Relaxed structures from a DFT study of a Si vacancy near the interface of SiO2 on Si0.75Ge0.25(001) strained to Si

They can include metastable forms and reference structures, such as a clean host or a free molecule. Learned potentials proposed many of the starting structures, and made any amorphous part.

A periodic cell (Ge20H6O69Si112, charge +1, net moment 1 μB), relaxed in r2SCAN:
207
Lattice="10.8886 0 0 0 10.8886 0 0.5327 0.1803 30.2467" pbc="T T T"
O 8.372 2.645 0.298
Si 9.034 9.048 0.504
Si 1.217 1.252 0.645
Si 7.245 1.546 0.725
Si 4.395 4.095 0.657
Si 7.359 7.322 0.655
Si 9.444 3.737 0.875
Si 4.345 9.71 0.9
Si 10.776 7.673 1.244
O 1.227 8.436 1.831
Si 8.23 5.456 1.915
Si 2.817 0.147 1.994
Si 5.694 2.724 2.048
Si 2.855 5.27 1.964
Si 5.598 8.088 1.996
Si 8.279 10.738 1.988
Si 0.062 2.561 2.187
Si 9.708 6.708 3.195
Si 1.657 9.367 3.164
Si 4.192 6.676 3.292
Si 9.617 1.157 3.435
Si 4.268 1.404 3.369
Si 1.524 3.961 3.368
Si 7.006 4.069 3.384
Si 6.894 9.498 3.403
Si 8.36 8.09 4.625
Ge 0.154 10.612 4.648
Si 8.345 2.657 4.734
Ge 0.125 5.361 4.686
Si 2.919 8.09 4.676
Si 2.888 2.676 4.771
Ge 5.571 5.359 4.752
Ge 5.534 10.842 4.784
Ge 1.509 1.219 6.071
Si 9.682 3.987 6.128
Ge 1.521 6.759 6.097
Ge 7 6.77 6.106
Si 4.19 9.434 6.144
Si 9.641 9.391 6.123
Ge 6.955 1.354 6.16
Si 4.208 4.019 6.173
Si 0.145 2.62 7.484
Si 5.569 2.69 7.548
Si 8.331 5.347 7.495
Si 2.866 5.388 7.526
Si 5.59 8.12 7.503
Si 11.012 8.085 7.508
Si 2.853 10.787 7.519
Si 8.326 10.81 7.498
Si 4.19 1.314 8.852
Si 9.653 1.305 8.88
Si 1.52 3.978 8.852
Si 6.967 4.025 8.888
Si 9.665 6.72 8.861
Si 4.221 6.771 8.883
Si 1.485 9.44 8.876
Si 6.947 9.473 8.867
Ge 11.019 5.327 10.243
Si 8.312 8.099 10.204
Ge 5.542 10.846 10.245
Si 2.892 2.678 10.254
Si 8.317 2.682 10.271
Ge 5.583 5.383 10.275
Si 2.865 8.136 10.261
Ge 11.007 10.805 10.276
Si 9.605 9.421 11.629
Ge 1.538 1.32 11.668
Ge 6.898 1.362 11.685
Si 4.224 4.017 11.678
Si 9.662 4.009 11.69
Ge 1.522 6.728 11.655
Ge 6.979 6.784 11.686
Si 4.174 9.514 11.667
Si 11.046 2.672 13.04
Si 10.948 8.056 12.993
Si 5.56 8.19 12.994
Si 8.229 10.771 12.973
Si 5.545 2.738 13.147
Si 2.922 5.384 13.06
Si 8.341 5.386 13.085
Si 2.868 10.857 13.123
Si 9.603 1.247 14.238
Si 1.425 9.389 14.31
Si 1.558 4.021 14.401
Si 4.267 6.846 14.374
Si 6.88 9.489 14.426
Si 6.974 4.101 14.497
Si 9.647 6.766 14.489
Si 4.189 1.383 14.55
Si 10.896 10.717 15.579
Si 8.373 2.617 15.689
Si 2.808 8.124 15.709
Ge 11.097 5.387 15.807
Si 8.267 8.182 15.805
Si 3.032 2.944 15.936
Ge 5.773 5.712 15.852
Ge 5.584 10.889 15.904
O 1.06 0.864 16.291
Si 10.07 3.599 16.963
Si 4.208 4.573 17.091
Si 1.808 6.548 17.139
Si 3.956 9.593 17.096
Si 9.413 9.728 17.089
Si 7.299 1.145 17.16
Si 0.804 1.992 17.43
O 2.317 2.597 17.43
Ge 6.931 7.166 17.523
O 8.368 10.881 17.645
O 3.022 5.574 17.654
H 3.015 10.528 17.772
H 9.622 3.977 18.316
O 5.018 3.955 18.359
O 9.992 8.944 18.408
O 6.812 2.002 18.462
O 1.092 7.182 18.458
Si 5.335 8.574 18.638
O 11.193 1.226 18.761
Si 6.319 3.394 19.131
O 7.543 4.468 19.182
O 9.579 6.412 19.232
Si 10.623 7.664 19.189
Si 7.998 6.022 19.419
O 5.927 9.873 19.476
O 4.751 7.549 19.789
Si 10.911 1.27 20.347
O 5.838 3.114 20.633
O 9.319 1.216 20.704
O 11.015 8.17 20.675
O 0.662 2.633 20.899
O 4.631 0.813 21.041
O 7.719 6.338 21.005
Si 5.633 10.439 20.975
O 0.694 10.811 20.96
O 3.241 3.002 21.267
Si 4.546 7.702 21.396
Si 4.696 2.367 21.494
O 1.571 5.004 21.627
Si 10.923 9.485 21.617
O 7.032 10.934 21.596
O 3.018 7.306 21.745
Si 1.761 3.386 21.803
O 4.927 9.229 21.802
Si 8.587 0.322 21.854
O 9.353 9.783 21.911
O 5.493 6.708 22.239
Si 6.987 6.142 22.445
Si 2.289 6.113 22.559
O 6.934 4.591 22.916
O 5.174 2.559 23.033
O 0.799 9.217 23.007
O 8.734 1.099 23.262
O 1.482 2.882 23.316
O 3.405 5.283 23.392
O 1.275 6.729 23.65
O 7.681 6.985 23.649
Si 6.138 3.551 23.878
H 1.884 3.334 24.062
Si 0.636 8.114 24.169
O 9.98 7.852 24.47
Si 8.122 1.335 24.729
O 7.16 2.636 24.733
O 5.25 4.402 24.941
Si 3.886 5.262 24.923
Si 8.574 7.286 24.962
O 7.272 10.887 25.144
O 4.115 6.759 25.479
O 1.336 8.639 25.513
O 9.363 1.64 25.733
O 2.676 4.559 25.741
O 8.787 5.921 25.825
O 7.932 8.429 25.931
O 5.434 8.972 25.984
H 2.738 10.699 26.011
Si 6.901 9.658 26.133
O 0.634 3.149 26.551
Si 4.519 7.799 26.646
Si 2.093 9.531 26.619
Si 10.098 2.45 26.923
Si 1.937 3.971 27.043
O 9.161 3.708 27.346
Si 8.882 5.306 27.318
O 3.223 8.546 27.284
O 6.918 10.322 27.623
O 2.951 2.885 27.696
O 5.209 4.227 27.689
O 1.041 10.048 27.744
O 5.26 6.93 27.813
O 5.175 1.492 27.93
O 7.468 5.523 28.047
O 10.375 1.34 28.083
O 1.62 5.21 28.076
O 10.029 6.123 28.156
Si 4.455 2.912 28.269
Si 5.902 5.542 28.354
Si 6.155 0.406 28.64
Si 10.942 10.856 28.733
Si 11.307 5.701 29.072
O 9.742 9.865 29.223
O 7.215 1.201 29.538
H 7.453 7.292 29.512
O 5.291 10.335 29.662
H 2.313 2.307 29.87
O 4.401 3.103 29.88
O 10.902 4.352 29.856
O 5.685 5.402 29.968
O 0.839 0.307 30.119
O 0.79 6.854 30.187

A periodic cell (Ge20H6O69Si112, charge +1, net moment 1 μB), relaxed in r2SCAN:
207
Lattice="10.8886 0 0 0 10.8886 0 0.5327 0.1803 30.2467" pbc="T T T"
O 2.324 8.582 0.007
O 8.375 2.74 0.244
Si 9.293 9.044 0.541
Si 3.724 9.389 0.563
Si 7.331 1.542 0.742
Si 4.456 4.071 0.665
Si 7.527 7.344 0.694
Si 1.26 1.256 0.793
Si 9.478 3.846 0.822
Si 5.534 8.193 1.781
Si 2.928 5.293 1.979
Si 8.488 5.631 2.026
Si 8.446 10.774 2.031
Si 5.757 2.719 2.081
Si 2.664 10.793 2.102
Si 0.069 2.665 2.184
Si 4.257 6.776 3.236
Si 4.185 1.361 3.325
Si 6.869 9.533 3.284
Si 1.524 4.058 3.385
Si 7.084 4.176 3.394
Si 9.939 7.056 3.384
Si 1.284 9.247 3.421
Si 9.659 1.27 3.501
Si 2.903 2.725 4.747
Ge 5.592 5.443 4.737
Si 2.893 8.102 4.682
Si 8.326 8.22 4.67
Ge 5.546 10.882 4.732
Si 8.349 2.744 4.775
Ge 0.176 5.469 4.766
Ge 0.127 10.763 4.84
Ge 6.947 1.391 6.15
Ge 7.006 6.836 6.127
Si 4.19 9.485 6.113
Ge 1.551 1.341 6.155
Si 4.23 4.075 6.151
Si 9.695 4.068 6.162
Ge 1.589 6.795 6.193
Si 9.588 9.49 6.215
Si 0.154 2.711 7.534
Si 5.578 2.742 7.537
Si 8.341 5.423 7.52
Si 11.02 8.15 7.526
Si 5.58 8.181 7.507
Si 2.885 10.836 7.533
Si 2.915 5.411 7.577
Si 8.293 10.893 7.566
Si 4.21 1.369 8.866
Si 9.657 1.377 8.913
Si 1.542 4.035 8.9
Si 6.976 4.075 8.892
Si 4.247 6.822 8.91
Si 9.681 6.784 8.885
Si 1.498 9.499 8.888
Si 6.923 9.527 8.898
Si 8.312 8.153 10.217
Si 2.906 2.715 10.278
Si 8.324 2.746 10.294
Ge 5.605 5.43 10.294
Ge 11.028 5.386 10.269
Si 2.875 8.187 10.273
Ge 5.54 10.9 10.277
Ge 11.019 10.86 10.29
Si 9.612 9.47 11.637
Ge 1.552 1.361 11.689
Ge 6.914 1.411 11.701
Si 4.241 4.058 11.69
Si 9.676 4.059 11.712
Ge 1.538 6.779 11.673
Ge 7.001 6.825 11.703
Si 4.179 9.56 11.687
Si 10.949 8.095 13
Si 5.575 8.231 12.999
Si 8.247 10.82 12.987
Si 11.058 2.713 13.055
Si 2.931 5.42 13.068
Si 8.357 5.427 13.105
Si 2.873 10.894 13.143
Si 5.559 2.778 13.161
Si 9.625 1.284 14.26
Si 1.423 9.425 14.314
Si 1.57 4.055 14.414
Si 4.282 6.88 14.368
Si 6.9 9.527 14.43
Si 6.996 4.13 14.51
Si 9.664 6.795 14.51
Si 4.205 1.418 14.559
Si 10.91 10.746 15.602
Si 8.393 2.646 15.711
Si 2.805 8.145 15.688
Ge 11.105 5.403 15.833
Ge 5.785 5.741 15.841
Si 8.286 8.22 15.813
Si 3.045 2.972 15.942
Ge 5.597 10.917 15.905
O 1.086 0.876 16.322
Si 10.096 3.602 17.001
Si 4.221 4.606 17.082
Si 1.824 6.576 17.137
Si 3.95 9.614 17.061
Si 9.432 9.754 17.115
Si 7.313 1.161 17.165
O 2.348 2.621 17.444
Si 0.843 1.997 17.468
Ge 6.936 7.191 17.503
O 3.042 5.607 17.655
O 8.382 10.904 17.668
H 3.022 10.539 17.77
O 5.036 3.986 18.346
H 9.657 3.981 18.356
O 10.016 8.98 18.443
O 6.822 2.02 18.464
O 1.124 7.223 18.459
Si 5.304 8.572 18.594
O 0.396 1.213 18.813
Si 6.335 3.422 19.113
O 7.561 4.493 19.164
O 9.607 6.434 19.204
Si 10.654 7.685 19.194
Si 8.021 6.051 19.371
O 5.863 9.888 19.429
O 4.697 7.557 19.744
Si 10.937 1.247 20.387
O 5.846 3.136 20.612
O 9.33 1.171 20.672
O 11.064 8.15 20.696
O 7.734 6.392 20.948
Si 5.584 10.444 20.928
O 4.609 0.839 21.03
O 0.647 2.624 20.962
O 0.695 10.794 21.053
O 3.245 3.054 21.235
Si 4.517 7.701 21.352
Si 4.694 2.4 21.463
O 7.006 10.906 21.513
O 1.531 5.002 21.746
O 2.998 7.299 21.743
Si 10.908 9.445 21.653
Si 8.562 0.25 21.773
Si 1.771 3.378 21.835
O 4.882 9.233 21.76
O 9.315 9.706 21.836
O 5.488 6.703 22.163
Si 6.993 6.168 22.372
Si 2.32 6.117 22.614
O 7.002 4.609 22.838
O 5.19 2.6 22.999
O 0.688 9.175 23.102
O 8.688 0.969 23.207
O 1.579 2.806 23.334
O 3.495 5.29 23.361
O 7.655 7.053 23.566
Si 6.223 3.558 23.803
O 1.409 6.765 23.79
H 2.051 3.219 24.063
Si 0.605 8.075 24.273
O 7.22 2.6 24.641
O 9.986 7.657 24.572
Si 8.076 1.231 24.66
O 5.404 4.435 24.896
Si 3.975 5.168 24.884
Si 8.491 7.225 24.934
O 7.183 10.845 25.161
O 9.366 1.456 25.615
O 2.83 4.254 25.575
O 4.076 6.628 25.56
O 8.525 5.782 25.695
O 1.194 8.69 25.668
O 7.898 8.391 25.912
O 5.387 8.906 25.978
Si 6.851 9.61 26.165
O 0.743 2.877 26.269
H 2.465 10.714 26.511
Si 10.184 2.293 26.7
Si 4.557 7.692 26.666
Si 2.019 3.69 26.839
Si 2.035 9.359 26.855
O 9.289 3.571 27.146
Si 8.844 5.139 27.143
O 3.227 8.379 27.324
O 2.993 2.689 27.656
O 5.133 4.232 27.66
O 6.855 10.235 27.671
O 10.551 1.161 27.83
O 1.59 4.939 27.77
O 10.052 6.018 27.793
O 5.408 6.891 27.795
O 5.307 1.516 27.927
O 7.52 5.268 28.044
Si 4.484 2.867 28.265
Si 5.957 5.461 28.347
O 1.084 9.59 28.287
Si 6.077 0.313 28.716
Si 11.349 5.641 28.683
Si 10.895 10.867 28.827
O 1.114 7.002 29.286
O 9.62 10.003 29.29
H 7.847 7.182 29.514
O 4.96 10.329 29.527
O 7.16 1.013 29.69
O 10.905 4.59 29.814
O 4.431 3.108 29.865
Si 1.283 8.487 29.905
H 2.487 2.246 30.044
O 5.752 5.37 29.958
O 0.773 0.484 30.131

A periodic cell (Ge20H6O69Si112, charge +2), relaxed in r2SCAN:
207
Lattice="10.8886 0 0 0 10.8886 0 0.5327 0.1803 30.2467" pbc="T T T"
O 8.373 2.646 0.303
Si 9.036 9.051 0.492
Si 1.218 1.243 0.628
Si 4.39 4.107 0.627
Si 7.364 7.318 0.644
Si 7.238 1.554 0.711
Si 9.452 3.735 0.869
Si 4.347 9.697 0.888
Si 10.777 7.672 1.236
O 1.229 8.422 1.839
Si 8.232 5.453 1.909
Si 2.816 0.136 1.979
Si 5.68 2.73 2.044
Si 2.876 5.26 1.974
Si 5.605 8.08 1.99
Si 8.274 10.739 1.984
Si 0.073 2.554 2.176
Si 9.708 6.702 3.19
Si 1.665 9.361 3.159
Si 4.194 6.669 3.279
Si 9.619 1.155 3.421
Si 4.264 1.394 3.351
Si 1.534 3.959 3.351
Si 7.002 4.067 3.37
Si 6.898 9.492 3.397
Si 8.365 8.083 4.622
Ge 0.158 10.606 4.644
Si 8.345 2.648 4.732
Ge 0.129 5.357 4.681
Si 2.924 8.083 4.682
Si 2.898 2.663 4.771
Ge 5.58 5.35 4.762
Ge 5.537 10.838 4.778
Ge 1.505 1.219 6.062
Si 9.681 3.986 6.117
Ge 1.521 6.752 6.091
Ge 6.997 6.773 6.105
Si 4.191 9.436 6.139
Si 9.643 9.39 6.116
Ge 6.952 1.349 6.152
Si 4.206 4.015 6.165
Si 0.141 2.617 7.487
Si 8.334 5.342 7.497
Si 2.865 5.384 7.531
Si 5.591 8.121 7.51
Si 11.013 8.084 7.51
Si 2.856 10.786 7.523
Si 8.328 10.806 7.5
Si 5.575 2.683 7.555
Si 1.516 3.976 8.849
Si 4.185 1.316 8.851
Si 9.648 1.305 8.878
Si 6.966 4.028 8.887
Si 9.661 6.722 8.858
Si 4.217 6.772 8.881
Si 1.482 9.441 8.873
Si 6.945 9.476 8.868
Ge 11.017 5.327 10.25
Si 8.309 8.099 10.213
Si 2.888 2.678 10.264
Si 8.316 2.68 10.283
Ge 5.584 5.386 10.283
Si 2.863 8.135 10.269
Ge 5.543 10.847 10.255
Ge 11.005 10.805 10.283
Si 9.601 9.424 11.632
Ge 1.533 1.321 11.671
Ge 6.892 1.368 11.69
Si 4.222 4.019 11.679
Si 9.659 4.012 11.693
Ge 1.517 6.729 11.658
Ge 6.977 6.786 11.692
Si 4.17 9.516 11.67
Si 10.945 8.057 13.004
Si 5.557 8.191 13.008
Si 8.224 10.772 12.983
Si 11.043 2.672 13.054
Si 2.918 5.384 13.07
Si 8.339 5.387 13.098
Si 2.865 10.858 13.134
Si 5.541 2.743 13.161
Si 9.595 1.251 14.244
Si 1.422 9.391 14.316
Si 1.554 4.023 14.41
Si 4.262 6.846 14.382
Si 6.877 9.493 14.436
Si 6.971 4.105 14.509
Si 9.643 6.769 14.498
Si 4.185 1.385 14.557
Si 10.892 10.72 15.588
Si 8.372 2.62 15.705
Si 2.805 8.127 15.72
Ge 11.094 5.388 15.821
Si 8.266 8.185 15.819
Ge 5.771 5.719 15.866
Ge 5.581 10.893 15.916
Si 3.031 2.947 15.951
O 1.056 0.881 16.277
Si 10.069 3.603 16.979
Si 4.207 4.576 17.107
Si 3.954 9.595 17.104
Si 9.414 9.732 17.106
Si 7.296 1.147 17.175
Si 1.805 6.553 17.154
Si 0.802 1.989 17.439
O 2.316 2.595 17.438
Ge 6.932 7.169 17.534
O 3.019 5.577 17.66
O 8.363 10.882 17.651
H 3.007 10.532 17.771
H 9.622 3.98 18.331
O 5.02 3.958 18.368
O 9.992 8.946 18.417
O 6.809 2.005 18.47
O 1.091 7.189 18.467
Si 5.334 8.578 18.651
O 11.185 1.203 18.752
Si 6.32 3.397 19.146
O 7.544 4.471 19.182
O 9.578 6.415 19.233
Si 10.623 7.668 19.205
Si 8.001 6.021 19.432
O 5.923 9.881 19.477
O 4.751 7.549 19.791
Si 10.912 1.265 20.345
O 5.841 3.116 20.644
O 9.321 1.214 20.701
O 11.013 8.172 20.687
O 0.669 2.636 20.867
O 4.633 0.815 21.047
O 7.718 6.341 21.01
Si 5.634 10.442 20.983
O 0.699 10.811 20.962
O 3.243 3.006 21.263
Si 4.543 7.701 21.402
Si 4.694 2.369 21.503
O 1.569 5.005 21.612
Si 10.929 9.49 21.63
O 7.036 10.931 21.595
O 3.014 7.306 21.741
Si 1.758 3.387 21.788
O 4.929 9.227 21.802
Si 8.589 0.327 21.858
O 9.36 9.791 21.925
O 5.49 6.704 22.24
Si 6.985 6.141 22.452
Si 2.284 6.111 22.55
O 6.936 4.589 22.917
O 5.17 2.562 23.042
O 0.81 9.22 23.016
O 8.73 1.116 23.258
O 1.464 2.877 23.296
O 3.4 5.278 23.382
O 1.27 6.723 23.642
O 7.675 6.986 23.653
Si 6.137 3.554 23.883
H 1.864 3.324 24.045
Si 0.638 8.109 24.168
O 9.979 7.854 24.461
Si 8.121 1.342 24.728
O 7.157 2.64 24.743
O 5.251 4.414 24.941
Si 3.884 5.269 24.911
Si 8.577 7.288 24.959
O 7.277 10.889 25.14
O 4.109 6.77 25.461
O 1.334 8.619 25.52
O 9.364 1.642 25.733
O 2.68 4.567 25.738
O 8.794 5.922 25.823
O 7.937 8.428 25.932
O 5.438 8.976 25.973
H 2.727 10.695 25.99
Si 6.906 9.657 26.122
O 0.638 3.151 26.545
Si 4.52 7.804 26.63
Si 2.094 9.527 26.61
Si 10.101 2.453 26.917
Si 1.939 3.974 27.033
Si 8.888 5.307 27.313
O 3.232 8.553 27.281
O 9.169 3.71 27.351
O 6.923 10.318 27.618
O 2.952 2.887 27.692
O 5.22 4.22 27.681
O 1.046 10.046 27.741
O 5.262 6.927 27.793
O 5.172 1.485 27.926
O 7.475 5.525 28.047
O 10.38 1.344 28.083
O 1.625 5.21 28.074
O 10.03 6.126 28.161
Si 4.457 2.909 28.254
Si 5.907 5.543 28.333
Si 6.16 0.404 28.626
Si 10.944 10.855 28.719
Si 11.312 5.701 29.064
O 9.74 9.866 29.215
O 7.215 1.205 29.528
H 7.459 7.285 29.503
O 5.306 10.333 29.663
H 2.322 2.295 29.855
O 4.404 3.103 29.871
O 10.911 4.353 29.858
O 5.686 5.41 29.952
O 0.833 0.299 30.117
O 0.793 6.851 30.189

A periodic cell (Ge20H6O69Si112, charge +2), relaxed in r2SCAN:
207
Lattice="10.8886 0 0 0 10.8886 0 0.5327 0.1803 30.2467" pbc="T T T"
O 8.34 2.809 0.138
Si 3.765 9.468 0.488
Si 7.297 1.638 0.644
Si 4.255 4.36 0.721
Si 6.546 6.622 0.689
H 2.398 2.636 0.79
Si 9.392 3.915 0.774
Si 1.458 1.51 0.851
Si 5.264 8.158 1.888
Si 8.255 0.04 2.033
Si 5.608 2.794 1.997
Si 8.132 5.441 2.006
Si 2.521 5.684 2.043
Si 0.68 7.596 2.018
Si 10.82 2.673 2.144
Si 2.754 10.884 2.051
Si 9.654 6.791 3.231
Si 6.84 9.485 3.186
Si 4.184 1.388 3.303
Si 1.423 4.042 3.359
Si 4.084 6.801 3.411
Si 1.518 9.383 3.373
Si 9.535 1.28 3.479
Si 6.922 4.056 3.46
Si 8.281 8.182 4.6
Si 2.837 2.731 4.713
Ge 10.909 5.387 4.744
Ge 0.086 10.756 4.742
Ge 5.513 10.853 4.699
Si 8.257 2.714 4.846
Ge 5.487 5.426 4.77
Si 2.854 8.174 4.845
Ge 1.484 1.32 6.103
Ge 6.956 6.824 6.096
Si 9.566 9.459 6.132
Ge 6.885 1.323 6.169
Si 4.143 4.048 6.162
Si 9.62 4.03 6.205
Ge 1.44 6.781 6.154
Si 4.199 9.506 6.189
Si 5.503 2.721 7.548
Si 11.002 2.678 7.542
Si 8.268 5.423 7.532
Si 10.94 8.139 7.532
Si 5.563 8.161 7.542
Si 8.268 10.836 7.547
Si 2.829 10.867 7.541
Si 2.811 5.411 7.555
Si 9.619 1.331 8.901
Si 4.155 1.359 8.889
Si 1.492 4.015 8.9
Si 6.922 4.051 8.884
Si 4.184 6.796 8.889
Si 9.62 6.769 8.895
Si 1.457 9.48 8.869
Si 6.918 9.492 8.917
Si 2.858 2.715 10.308
Si 8.281 2.717 10.288
Ge 5.543 5.409 10.296
Ge 10.985 5.374 10.28
Si 8.277 8.128 10.264
Si 2.83 8.169 10.276
Ge 10.981 10.834 10.3
Ge 5.508 10.879 10.279
Ge 1.513 1.333 11.694
Ge 6.877 1.389 11.702
Si 4.206 4.044 11.709
Si 9.635 4.031 11.703
Ge 1.504 6.757 11.674
Ge 6.951 6.792 11.714
Si 9.595 9.443 11.662
Si 4.146 9.534 11.682
Si 10.932 8.073 13.03
Si 5.532 8.208 13.021
Si 8.213 10.8 12.999
Si 11.016 2.692 13.07
Si 2.898 5.409 13.094
Si 8.32 5.398 13.118
Si 5.534 2.759 13.179
Si 2.846 10.873 13.155
Si 9.587 1.263 14.27
Si 1.416 9.398 14.335
Si 1.539 4.029 14.419
Si 4.249 6.862 14.399
Si 6.87 9.502 14.438
Si 6.968 4.108 14.531
Si 9.64 6.765 14.514
Si 4.18 1.393 14.561
Si 10.889 10.727 15.607
Si 8.371 2.628 15.74
Si 2.795 8.137 15.739
Ge 11.083 5.38 15.849
Si 8.265 8.194 15.82
Si 3.026 2.953 15.95
Ge 5.766 5.728 15.868
Ge 5.576 10.9 15.92
O 1.063 0.88 16.291
Si 10.078 3.586 17.023
Si 4.202 4.581 17.099
Si 3.949 9.609 17.108
Si 9.415 9.73 17.12
Si 7.291 1.139 17.19
Si 1.805 6.551 17.161
O 2.329 2.599 17.444
Si 0.824 1.975 17.468
Ge 6.936 7.164 17.521
O 3.018 5.576 17.667
O 8.364 10.879 17.664
H 3.018 10.539 17.804
O 5.013 3.939 18.348
H 9.652 3.957 18.383
O 9.991 8.938 18.43
O 6.793 1.981 18.491
O 1.096 7.186 18.476
Si 5.346 8.574 18.62
O 0.372 1.168 18.788
Si 6.313 3.392 19.131
O 7.542 4.458 19.133
O 9.579 6.395 19.205
Si 10.62 7.65 19.204
Si 8.002 6.003 19.407
O 5.957 9.864 19.45
O 4.747 7.546 19.752
Si 10.942 1.22 20.373
O 5.836 3.151 20.636
O 9.337 1.171 20.664
O 11.008 8.124 20.696
O 0.686 2.591 20.918
Si 5.637 10.44 20.942
O 4.64 0.817 20.966
O 7.733 6.289 20.991
O 0.691 10.759 21.022
O 3.259 2.989 21.308
Si 4.547 7.702 21.36
Si 4.718 2.351 21.484
Si 10.889 9.428 21.648
O 7.024 10.947 21.576
O 1.578 4.976 21.679
O 3.026 7.282 21.704
Si 8.589 0.29 21.814
Si 1.771 3.354 21.836
O 4.913 9.234 21.759
O 9.309 9.729 21.869
O 5.507 6.715 22.188
Si 6.985 6.133 22.429
Si 2.359 6.085 22.562
O 6.924 4.595 22.946
O 5.261 2.466 23.007
O 0.693 9.131 23.067
O 8.791 1.063 23.215
O 1.492 2.84 23.342
O 3.531 5.259 23.326
O 7.671 7.032 23.595
O 1.448 6.716 23.73
Si 6.194 3.472 23.869
H 1.86 3.32 24.09
Si 0.645 8.02 24.231
O 10.048 7.526 24.537
Si 8.186 1.261 24.688
O 7.257 2.586 24.709
Si 3.928 5.137 24.874
Si 8.549 7.18 24.943
O 5.248 4.221 24.957
O 7.332 10.817 25.083
H 3.139 10.355 25.302
O 4.218 6.58 25.533
O 2.639 4.433 25.573
O 1.262 8.657 25.577
O 9.425 1.469 25.712
O 8.491 5.732 25.713
O 5.572 8.853 25.788
O 8.055 8.385 25.936
Si 6.983 9.6 26.084
Si 2.385 9.579 26.288
O 0.754 2.857 26.502
Si 4.666 7.746 26.544
Si 10.184 2.241 26.9
Si 2.036 3.748 26.901
Si 8.936 5.139 27.149
O 3.377 8.546 27.096
O 9.259 3.549 27.266
O 1.71 10.621 27.331
O 3.208 2.821 27.507
O 10.224 5.999 27.615
O 6.871 10.277 27.57
O 5.413 4.36 27.666
O 5.504 7.021 27.771
O 5.407 1.65 28.025
O 1.702 4.89 27.997
O 10.457 1.119 28.073
Si 4.623 3.04 28.215
O 7.716 5.474 28.182
Si 6.134 5.641 28.307
Si 0.841 0.224 28.595
Si 6.18 0.364 28.656
Si 0.526 5.762 28.676
O 1.136 7.183 29.122
O 0.543 9.758 29.484
O 7.326 1.02 29.577
O 1.681 1.22 29.56
O 5.151 10.379 29.554
O 4.412 3.529 29.752
H 7.719 7.471 29.779
O 10.803 4.894 29.904
O 5.933 5.668 30.047
Si 1.425 8.489 30.047
O 3.04 8.845 30.031
